Relaxed surfaces of Hf3Zr9O4 (R32)

Miller indices refer to the conventional cell with roughly a = 5.6 Å, c = 31.1 Å. A slab's termination, or an adsorbate's site, needn't be the most stable one. Unless it was free, the lattice is the bulk crystal's, which may come from another functional.

A (0001) slab (3 Hf, 4 O and 9 Zr atoms), relaxed in r2SCAN with the first 8 atoms held:
16
Lattice="5.6314 0 0 -2.8157 4.8769 0 0 0 24.0203" pbc="T T F"
Zr 0.888 1.626 10.102
Zr -1.852 3.295 10.102
Zr 0.964 4.833 10.102
O 0 0 11.411
Zr 1.858 0.036 12.704
Zr 4.671 1.591 12.704
Zr 1.918 3.25 12.704
O 2.816 1.626 14.032
Zr -0.942 1.651 7.585
Zr 1.857 3.236 7.585
Zr -0.915 4.867 7.585
O 0 3.251 8.857
Hf 3.823 0.048 15.237
Hf 0.945 1.542 15.237
Hf 3.679 3.287 15.237
O 0 0 16.207

A (11-26) slab (15 Hf, 20 O and 45 Zr atoms), relaxed in r2SCAN with the first 32 atoms held:
80
Lattice="9.7538 0 0 3.2513 11.7819 0 0 0 26.3651" pbc="T T F"
Zr 6.468 0.56 10.999
Zr 9.79 0.559 11.001
Zr 4.911 6.426 10.985
Zr 8.129 6.396 11.04
Zr 11.344 6.425 10.987
Zr 3.25 0.531 11.054
O 9.754 4.8 11.194
O 8.128 10.748 11.225
Hf 1.599 3.251 11.437
Hf 4.903 3.251 11.437
Hf 8.128 3.273 11.397
Zr 3.208 9.137 11.445
Zr 6.546 9.137 11.445
Zr 9.754 9.173 11.379
O 6.503 7.102 12.446
O 1.626 1.268 12.478
Zr 3.253 5.05 13.513
Zr 6.467 5.079 13.461
Zr 9.788 5.08 13.459
Zr 4.842 10.996 13.473
Zr 8.164 10.995 13.474
Zr 11.378 10.967 13.527
O 4.877 3.454 13.667
O 3.251 9.402 13.698
Hf 3.251 1.927 13.87
Hf 6.476 1.905 13.91
Hf 9.78 1.905 13.91
Zr 4.877 7.828 13.852
Zr 8.085 7.792 13.919
Zr 11.423 7.792 13.919
O 1.626 5.756 14.92
O 9.754 11.704 14.951
O 6.507 9.779 7.747
O 1.678 3.916 7.8
Zr 6.38 7.858 8.501
O 9.698 0.334 8.591
Zr 1.501 1.975 8.555
O 4.895 6.128 8.577
Zr 4.866 1.886 8.692
Zr 8.113 1.896 8.702
Zr 3.285 7.759 8.69
Zr 9.709 7.782 8.69
Zr 4.867 10.556 8.76
Hf 3.25 4.615 8.913
Hf 9.832 4.546 8.97
Hf 6.393 4.593 9.048
Zr 8.054 10.452 8.958
Zr 11.461 10.5 9.035
O 6.502 2.634 10.025
O 11.401 8.475 9.979
Zr 1.582 3.735 15.934
Zr 4.913 3.722 15.932
Zr 3.302 9.647 15.946
Zr 9.727 9.654 15.933
Zr 8.118 3.702 16.015
Zr 6.513 9.621 16.009
O 9.757 2.123 16.144
O 8.147 8.052 16.189
Hf 1.58 0.562 16.384
Hf 4.901 0.577 16.376
Hf 8.108 0.583 16.384
Zr 3.21 6.425 16.408
Zr 9.75 6.445 16.355
Zr 6.539 6.453 16.417
O 6.481 4.391 17.4
O 4.884 10.356 17.421
Zr 3.253 2.416 18.34
Zr 6.399 2.376 18.372
Zr 9.742 2.412 18.403
Zr 4.798 8.307 18.373
Zr 8.148 8.342 18.416
Zr 11.455 8.314 18.377
Zr 1.617 5.119 18.723
Zr 4.878 5.126 18.73
Hf 3.219 10.996 18.743
Hf 6.509 11.046 18.687
Hf 9.72 10.968 18.675
O 4.872 0.725 18.789
Zr 8.11 5.063 18.796
O 3.281 6.682 18.815

A (11-29) slab (15 Hf, 20 O and 45 Zr atoms), relaxed in r2SCAN with the first 32 atoms held:
80
Lattice="9.7538 0 0 -1.6256 13.3586 0 0 0 25.443" pbc="T T F"
O 1.626 5.67 10.731
Hf 1.599 0.293 11.207
Hf 4.903 0.293 11.207
Hf 8.128 0.321 11.172
O 0 1.859 11.255
Zr 1.59 3.494 11.353
Zr 4.911 3.496 11.351
Zr 8.129 3.456 11.399
O 0 11.51 11.863
Zr 0 6.123 12.247
Zr 3.208 6.075 12.305
Zr 6.546 6.075 12.305
O 8.128 7.699 12.386
Zr -0.034 9.307 12.46
Zr 3.287 9.306 12.462
Zr 6.501 9.268 12.508
O 6.503 3.89 12.912
O 4.877 0.079 13.436
Hf 1.626 11.899 13.353
Hf 4.851 11.871 13.388
Hf 8.154 11.871 13.388
Zr 0.034 1.715 13.532
Zr 6.467 1.714 13.534
Zr 3.253 1.676 13.58
O 4.877 9.729 14.044
Zr 4.877 4.343 14.428
Zr 1.669 4.295 14.487
Zr 8.085 4.295 14.487
O 3.251 5.918 14.568
Zr 4.842 7.527 14.641
Zr 8.164 7.525 14.643
Zr 1.624 7.488 14.689
O 1.678 1.57 7.771
O 8.101 11.286 7.878
Zr 6.614 9.549 8.038
Zr 3.219 9.662 8.073
Zr -0.085 12.893 8.052
Zr -0.005 9.711 8.183
Zr 3.226 12.74 8.228
Zr 6.502 12.771 8.267
O 6.51 7.537 8.652
O 4.913 3.666 8.934
Hf 0.073 2.007 9.026
Hf 3.256 2.091 8.991
Hf 6.405 2.045 9.1
Zr 6.422 5.401 9.142
Zr 3.302 5.228 9.334
Zr -0.068 5.259 9.322
O 4.872 13.279 9.687
Zr 4.854 7.845 10.023
Zr 8.111 7.83 10.113
Zr 1.669 7.872 10.136
O 3.261 9.467 10.267
Zr 4.873 11.046 10.277
Zr 1.644 11.053 10.326
Zr 8.142 11.105 10.289
O 1.624 2.113 15.124
Hf -0.036 10.121 15.546
Hf 3.296 10.104 15.554
Hf 6.475 10.142 15.56
O 8.112 11.676 15.561
Zr -0.038 13.281 15.687
Zr 3.257 13.31 15.725
Zr 6.534 13.31 15.796
O -0.002 7.979 16.213
Zr 3.336 2.545 16.512
Zr -0.008 2.58 16.53
Zr 6.622 2.389 16.703
Zr 6.543 5.748 16.774
Zr -0.095 5.787 16.773
Zr 3.251 5.8 16.818
O 8.143 4.084 16.9
O 6.491 0.252 17.162
Hf 1.62 8.423 17.584
Hf 4.849 8.371 17.578
Hf 8.086 8.403 17.628
Zr 1.616 11.489 17.688
Zr 8.141 11.496 17.767
Zr 4.802 11.592 17.784
O 3.265 9.831 17.934

A (1 1 -2 15) slab (21 Hf, 28 O and 63 Zr atoms), relaxed in r2SCAN with the first 41 atoms held:
112
Lattice="9.7538 0 0 -1.6256 17.4729 0 0 0 26.8664" pbc="T T F"
O 0 15.941 11.3
O 3.251 2.289 11.744
Zr -0.044 4.557 11.702
Zr 3.295 4.557 11.702
Zr 6.503 4.618 11.657
Zr 3.216 0.027 11.803
Zr 6.537 0.029 11.802
Zr -1.624 17.452 11.838
O 4.877 6.109 12.186
Hf 0.026 12.167 12.53
Hf 3.251 12.204 12.503
Hf 6.476 12.167 12.53
O 6.503 9.93 12.63
Zr 0.036 7.646 12.66
Zr 3.25 7.598 12.696
Zr 6.468 7.648 12.659
O 4.877 13.672 12.967
Zr 1.626 2.349 13.325
O 8.128 0.021 13.412
Zr 4.833 2.288 13.37
Zr 8.172 2.288 13.37
Zr 0.034 15.233 13.469
Zr 3.253 15.183 13.506
Zr 6.467 15.231 13.471
O 0 3.84 13.854
Hf 1.599 9.898 14.198
Hf 4.903 9.898 14.198
Hf 8.128 9.935 14.171
Zr 1.591 5.379 14.327
Zr 4.913 5.377 14.328
O 1.626 7.661 14.298
Zr 8.127 5.329 14.363
O 0 11.404 14.635
Zr 3.295 0.02 15.037
Zr 9.71 0.02 15.037
Zr 6.503 0.08 14.993
Zr 1.59 12.962 15.138
Zr 4.911 12.964 15.137
O 1.626 15.225 15.079
Zr 8.129 12.914 15.174
O 4.877 1.571 15.521
Hf 3.193 1.529 7.693
Hf 6.585 1.487 7.698
Hf -0.034 1.461 7.823
O 1.678 3.125 7.866
O 1.613 16.983 7.887
Zr 3.365 9.007 8.447
Zr 3.146 4.74 8.473
O 3.288 6.899 8.517
Zr -0.015 9.092 8.488
Zr 6.462 4.435 8.577
Zr 0.02 4.453 8.571
Zr 6.52 9.205 8.617
O 4.843 10.756 8.726
Hf 6.435 16.604 9.192
Hf 0.052 16.74 9.204
Hf 3.227 16.787 9.155
Zr 6.352 12.355 9.273
Zr -0.093 12.054 9.433
Zr 3.222 12.075 9.431
O 6.519 14.474 9.378
O 6.507 0.718 9.716
Zr 1.601 6.85 9.936
Zr 4.876 6.832 10.026
Zr 8.171 6.829 10.011
Zr 1.708 2.318 10.136
O 8.148 4.529 10.053
Zr 8.102 2.25 10.165
Zr 4.892 2.253 10.155
O 0.003 8.351 10.568
Hf 4.851 14.388 10.835
Hf 8.126 14.455 10.813
O 1.607 12.189 10.935
Hf 1.57 14.415 10.904
Zr 1.61 9.891 10.975
Zr 8.144 9.87 11.027
Zr 4.889 9.951 11.003
Hf 6.491 7.677 15.843
Hf 0.062 7.627 15.878
Hf 3.258 7.677 15.86
Zr 6.445 3.119 16.002
Zr -0.009 3.174 16.033
O 6.506 5.417 15.995
Zr 3.277 3.059 16.066
O 4.881 9.168 16.25
Zr 3.199 15.126 16.699
Zr -0.01 15.349 16.659
Zr 6.545 15.25 16.697
Zr 0.005 10.644 16.804
Zr 6.482 10.702 16.79
O 6.519 12.966 16.799
Zr 3.297 10.681 16.87
O 8.14 16.814 17.13
Hf 4.83 5.54 17.428
Hf 8.144 5.506 17.405
Hf 1.532 5.218 17.519
Zr 4.892 0.678 17.633
O 1.682 3.131 17.558
Zr 8.128 0.795 17.693
Zr 1.534 0.971 17.726
O 0.06 6.733 18.092
Zr 8.297 13.131 18.219
Zr 8.108 8.449 18.283
O 1.6 10.572 18.279
Zr 4.888 13.051 18.272
Zr 1.607 8.442 18.351
Zr 4.931 8.45 18.353
Zr 1.749 12.718 18.397
O 3.211 14.324 18.925
Zr 1.6 15.897 19.078
Zr 4.85 16.01 19.105
Zr 8.129 16.075 19.197

A (0001) slab (3 Hf, 4 O and 9 Zr atoms), relaxed in r2SCAN with the first 8 atoms held:
16
Lattice="5.6314 0 0 -2.8157 4.8769 0 0 0 24.0562" pbc="T T F"
O 2.816 1.626 10.118
Zr -0.958 1.661 11.411
Zr 1.856 3.217 11.411
Zr -0.898 4.876 11.411
O 0 3.251 12.739
Hf 3.724 0 13.984
Hf 0.954 1.652 13.984
Hf -1.862 3.225 13.984
O 0 0 7.834
Zr 3.821 0.048 8.841
Zr 0.946 1.544 8.841
Zr 3.679 3.285 8.841
O 2.816 1.626 15.173
Zr 1.879 0.013 16.463
Zr 4.68 1.62 16.463
Zr 1.888 3.243 16.463

A (11-29) slab (15 Hf, 20 O and 45 Zr atoms), relaxed in r2SCAN with the first 32 atoms held:
80
Lattice="9.7538 0 0 -1.6256 13.3586 0 0 0 25.5224" pbc="T T F"
Hf 1.599 3.853 10.823
Hf 4.903 3.853 10.823
Hf 8.128 3.882 10.788
O 0 5.42 10.87
Zr 8.129 7.017 11.015
Zr 1.59 7.055 10.969
Zr 4.911 7.056 10.967
O 1.626 1.712 11.478
Zr 3.208 9.636 11.921
Zr 6.546 9.636 11.921
Zr 0 9.684 11.863
O 8.128 11.26 12.002
Zr 6.501 12.829 12.124
Zr -0.034 12.868 12.076
Zr 3.287 12.867 12.078
O 6.503 7.451 12.528
Hf 0.026 2.073 13.004
Hf 3.251 2.102 12.969
Hf 6.476 2.073 13.004
O 4.877 3.64 13.052
Zr 0.034 5.276 13.148
Zr 6.467 5.275 13.15
Zr 3.253 5.237 13.196
O 4.877 13.29 13.66
Zr 4.877 7.903 14.044
Zr 1.669 7.856 14.102
Zr 8.085 7.856 14.102
O 3.251 9.479 14.184
Zr 1.624 11.049 14.305
Zr 4.842 11.088 14.257
Zr 8.164 11.086 14.259
O 1.626 5.67 14.709
O -0.072 1.487 7.504
Zr 6.584 13.108 7.661
Zr 3.247 13.258 7.69
Zr 1.561 3.014 7.833
Zr 4.842 3.035 7.804
Zr 8.082 2.976 7.848
Zr -0.034 13.262 7.781
O 6.508 11.081 8.27
O 4.908 7.221 8.542
Hf 0.011 5.544 8.675
Hf 3.306 5.569 8.734
Hf 6.415 5.611 8.718
Zr 6.397 8.96 8.75
Zr 3.274 8.748 8.915
Zr -0.066 8.793 8.927
O 6.49 3.481 9.311
Zr 4.841 11.403 9.643
Zr 1.667 11.421 9.736
Zr 8.108 11.388 9.725
Zr 0.001 1.327 9.918
Zr 3.244 1.258 9.94
Zr 6.484 1.27 9.899
O 3.25 13.036 9.872
O 1.636 9.224 10.315
Hf 1.611 0.338 15.145
Hf 4.937 0.32 15.181
Hf 8.128 0.347 15.169
O -0.002 1.881 15.171
Zr 1.598 3.49 15.306
Zr 4.889 3.488 15.336
Zr 8.172 3.5 15.401
O 0.002 11.537 15.825
Zr 0.021 6.142 16.145
Zr 3.361 6.106 16.093
Zr 6.669 5.914 16.304
Zr -0.105 9.352 16.402
O 8.174 7.629 16.515
Zr 6.508 9.169 16.535
Zr 3.329 9.349 16.467
O 6.493 3.786 16.774
Hf 1.643 12 17.164
Hf 8.126 12.037 17.23
Zr 3.243 1.713 17.306
Hf 4.824 11.836 17.315
Zr 0.038 1.701 17.383
Zr 6.457 1.768 17.395
O 4.913 0.029 17.544
O 4.97 9.877 17.739

A (1 1 -2 18) slab (21 Hf, 28 O and 63 Zr atoms), relaxed in r2SCAN with the first 46 atoms held:
112
Lattice="9.7538 0 0 3.2513 19.8119 0 0 0 26.6352" pbc="T T F"
Zr 4.842 0.682 11.749
Zr 8.164 0.681 11.75
Zr 3.286 10.573 11.724
Zr 9.718 10.571 11.725
Zr 1.624 0.63 11.781
Zr 6.504 10.52 11.756
O 4.877 2.959 11.912
O 9.754 12.831 11.857
Hf 1.626 5.235 11.977
Hf 4.851 5.196 12.001
Hf 8.154 5.196 12.001
Zr 6.459 15.094 12.006
Zr 9.797 15.094 12.006
Zr 3.251 15.158 11.966
O 3.251 6.66 12.563
O 11.379 16.599 12.619
Zr 1.627 8.119 13.227
Zr 4.841 8.17 13.196
Zr 8.163 8.172 13.195
Zr 3.217 18.093 13.22
Zr 6.538 18.091 13.221
O 4.877 10.43 13.328
Zr 9.753 18.04 13.252
O 9.754 0.558 13.383
Hf 6.503 2.834 13.448
Zr 8.128 12.757 13.437
Hf 3.277 2.795 13.471
Hf 9.728 2.795 13.471
Zr 4.92 12.693 13.477
Zr 11.336 12.693 13.477
O 8.128 4.259 14.034
O 6.503 14.198 14.09
Zr 6.504 5.718 14.698
Zr 3.286 5.771 14.666
Zr 9.718 5.769 14.667
Zr 4.876 15.639 14.723
Zr 8.094 15.692 14.69
Zr 11.415 15.69 14.692
O 9.754 8.029 14.799
Hf 1.626 0.433 14.919
Hf 4.851 0.394 14.942
Hf 8.154 0.394 14.942
Zr 6.459 10.292 14.947
Zr 9.797 10.292 14.947
Zr 3.251 10.356 14.908
O 8.128 17.969 14.854
O 9.747 10.425 7.799
Hf 3.336 12.409 7.762
Hf 9.701 12.447 7.753
Hf 6.474 12.393 7.87
O 8.174 14.015 8.065
Zr 9.639 15.562 8.803
Zr 3.22 15.266 8.872
Zr 6.513 15.291 8.872
Hf 4.803 9.951 9.044
O 9.79 17.708 9.036
Hf 8.184 10.08 9.103
Hf 11.348 10.127 9.055
Zr 9.864 19.808 9.14
Zr 3.247 0.087 9.188
O 4.871 7.896 9.221
Zr 9.768 0.187 9.304
O 8.115 1.72 9.57
O 3.257 11.477 9.717
Zr 9.621 3.271 10.265
Zr 11.39 12.949 10.278
Zr 4.852 12.953 10.282
Zr 8.206 13.017 10.258
Zr 3.185 2.984 10.379
Zr 6.499 2.973 10.398
O 4.895 15.227 10.365
Zr 8.1 17.542 10.439
O 9.783 5.401 10.548
Hf 3.327 7.597 10.536
Hf 6.477 7.682 10.483
Zr 4.912 17.514 10.511
Zr 11.385 17.493 10.524
Hf 9.69 7.529 10.575
O 8.128 9.075 11.124
O 6.5 18.989 11.188
O 3.248 1.87 15.458
O 11.395 11.779 15.543
Zr 8.129 3.321 16.128
Zr 4.856 3.35 16.118
Zr 6.509 13.225 16.115
Zr 9.766 13.205 16.133
Zr 1.666 3.328 16.204
Zr 3.161 13.378 16.192
O 3.293 15.55 16.225
O 4.88 5.609 16.315
Zr 8.095 7.935 16.341
Hf 9.779 17.939 16.272
Hf 6.431 17.954 16.306
Zr 1.564 7.795 16.408
Zr 4.895 7.895 16.411
Hf 3.154 17.638 16.379
O 6.495 9.368 16.938
O 11.435 19.107 17.077
Zr 6.483 0.983 17.432
Zr 3.283 0.97 17.485
Zr 9.722 0.977 17.468
O 9.726 3.11 17.592
Zr 4.889 10.83 17.631
Zr 8.095 10.787 17.638
Zr 11.452 10.765 17.586
Zr 3.247 5.571 17.79
Zr 6.626 5.633 17.763
Zr 9.873 5.236 17.892
O 1.584 6.794 18.559
Zr 9.712 8.333 18.816
Zr 3.221 8.446 18.879
Zr 6.503 8.49 18.955
